Relaxed crystal structures

Cs3AsS3 (P213), relaxed in r2SCAN+rVV10:
{"group": "P2_13", "cell": {"a": 10.123}, "sites": [["Cs", "4a", 0.0612, 0.0612, 0.0612], ["Cs", "4a", 0.5586, 0.5586, 0.5586], ["Cs", "4a", 0.8209, 0.8209, 0.8209], ["As", "4a", 0.2754, 0.2754, 0.2754], ["S", "12b", 0.0623, 0.2636, 0.3421]]}

CuAsS2 (R-3), relaxed in r2SCAN+rVV10:
{"group": "R-3", "cell": {"a": 13.822, "c": 8.765}, "sites": [["Cu", "18f", 0.2742, 0.2928, 0.2003], ["As", "18f", 0.1597, 0.0389, 0.1931], ["S", "18f", 0.3123, 0.0783, 0.3315], ["S", "18f", 0.1236, 0.1626, 0.3246]]}

Cu6As4S9 (P21), relaxed in r2SCAN+rVV10:
{"group": "P2_1", "cell": {"a": 8.233, "b": 10.399, "c": 8.294, "beta": 89.63}, "sites": [["Cu", "2a", 0.4052, 0.1362, 0.1939], ["Cu", "2a", 0.1856, 0.125, 0.6085], ["Cu", "2a", 0.8069, 0.1203, 0.4066], ["Cu", "2a", 0.1021, 0.8673, 0.2963], ["Cu", "2a", 0.2935, 0.882, 0.8967], ["Cu", "2a", 0.5128, 0.8735, 0.5022], ["As", "2a", 0.9908, 0.1161, 1.0031], ["As", "2a", 0.6149, 0.1117, 0.7906], ["As", "2a", 0.8747, 0.8891, 0.7112], ["As", "2a", 0.6981, 0.9011, 0.079], ["S", "2a", 0.1981, 0.0076, 0.1044], ["S", "2a", 0.4008, 0.0036, 0.692], ["S", "2a", 0.0026, -0.013, 0.5046], ["S", "2a", 0.6003, 0.0028, 0.2954], ["S", "2a", 0.1059, 0.254, 0.8095], ["S", "2a", 0.507, 0.2585, -0.008], ["S", "2a", 0.6921, 0.2511, 0.5957], ["S", "2a", 0.2895, 0.2445, 0.4043], ["S", "2a", 0.902, 0.2536, 0.2127]]}

Sn2As2S5 (P-3m1), relaxed in r2SCAN:
{"group": "P-3m1", "cell": {"a": 3.808, "c": 16.151}, "sites": [["S", "1a", 0, 0, 0], ["Sn", "2d", "1/3", "2/3", 0.113], ["S", "2d", "2/3", "1/3", 0.2217], ["As", "2c", 0, 0, 0.326], ["S", "2d", "1/3", "2/3", 0.4023]]}

Cu3AsS3 (P213), relaxed in r2SCAN:
{"group": "P2_13", "cell": {"a": 8.147}, "sites": [["Cu", "4a", 0.9651, 0.9651, 0.9651], ["Cu", "4a", 0.453, 0.453, 0.453], ["Cu", "4a", 0.679, 0.679, 0.679], ["As", "4a", 0.275, 0.275, 0.275], ["S", "12b", 0.0097, 0.2516, 0.3657]]}

AgAsS2 (C2/c), relaxed in r2SCAN+rVV10:
{"group": "C2/c", "cell": {"a": 15.24, "b": 7.796, "c": 17.339, "beta": 103.99}, "sites": [["Ag", "8f", 0.8494, 0.6099, 0.0918], ["Ag", "8f", 0.5598, 0.6131, 0.077], ["Ag", "4e", 0, 0.8378, 0.25], ["Ag", "4e", 0, 0.3321, 0.25], ["As", "8f", 0.8233, 0.1119, 0.0878], ["As", "8f", 0.5892, 0.1157, 0.0837], ["As", "8f", 0.7402, 0.8452, 0.2211], ["S", "8f", 0.7074, 0.3013, 0.0874], ["S", "8f", 0.9292, 0.3203, 0.1033], ["S", "8f", 0.4884, 0.321, 0.0938], ["S", "8f", 0.8581, 0.0404, 0.2226], ["S", "8f", 0.6246, 0.0489, 0.2179], ["S", "8f", 0.7072, 0.7712, 0.091]]}

KAsS2 (C2/c), relaxed in r2SCAN+rVV10:
{"group": "C2/c", "cell": {"a": 15.908, "b": 9.215, "c": 18.682, "beta": 103.93}, "sites": [["K", "8f", 0.8298, 0.8767, 0.0984], ["K", "8f", 0.5763, 0.8728, 0.0844], ["K", "4e", 0, 0.1347, 0.25], ["K", "4e", 0, 0.6289, 0.25], ["As", "8f", 0.8174, 0.4141, 0.0882], ["As", "8f", 0.5846, 0.418, 0.0859], ["As", "8f", 0.7394, 0.2172, 0.2243], ["S", "8f", 0.6996, 0.5698, 0.0761], ["S", "8f", 0.9159, 0.5784, 0.082], ["S", "8f", 0.484, 0.5805, 0.0859], ["S", "8f", 0.8508, 0.3813, 0.2151], ["S", "8f", 0.627, 0.3841, 0.216], ["S", "8f", 0.7065, 0.1274, 0.1145]]}

RbAsS2 (C2/c), relaxed in r2SCAN+rVV10:
{"group": "C2/c", "cell": {"a": 16.138, "b": 9.711, "c": 19.193, "beta": 106.47}, "sites": [["Rb", "8f", 0.817, 0.8814, 0.095], ["Rb", "8f", 0.5698, 0.874, 0.0878], ["Rb", "4e", 0, 0.1382, 0.25], ["Rb", "4e", 0, 0.6383, 0.25], ["As", "8f", 0.8057, 0.4225, 0.0871], ["As", "8f", 0.5803, 0.4246, 0.0863], ["As", "8f", 0.739, 0.2358, 0.2233], ["S", "8f", 0.692, 0.5718, 0.08], ["S", "8f", 0.9002, 0.5777, 0.0758], ["S", "8f", 0.4792, 0.5762, 0.0827], ["S", "8f", 0.8488, 0.3897, 0.212], ["S", "8f", 0.6279, 0.3934, 0.215], ["S", "8f", 0.6996, 0.1417, 0.1176]]}

KAsS2 (Cc), relaxed in r2SCAN+rVV10:
{"group": "Cc", "cell": {"a": 7.483, "b": 10.147, "c": 12.089, "beta": 108.12}, "sites": [["K", "4a", 0, 0.028, 0], ["K", "4a", 0.2073, 0.2715, 0.7591], ["As", "4a", 0.1021, 0.4057, 0.0918], ["As", "4a", 0.2778, 0.1736, 0.3226], ["S", "4a", 0.0586, 0.0284, 0.2632], ["S", "4a", 0.1162, 0.3721, 0.2846], ["S", "4a", 0.2929, 0.2643, 0.0537], ["S", "4a", 0.3099, 0.1966, 0.5197]]}

KAsS2 (R-3), relaxed in r2SCAN+rVV10:
{"group": "R-3", "cell": {"a": 16.08, "c": 8.811}, "sites": [["K", "18f", 0.2189, 0.3372, 0.1056], ["As", "18f", 0.1277, 0.0128, 0.173], ["S", "18f", 0.2568, 0.0192, 0.2583], ["S", "18f", 0.1195, 0.1335, 0.3046]]}
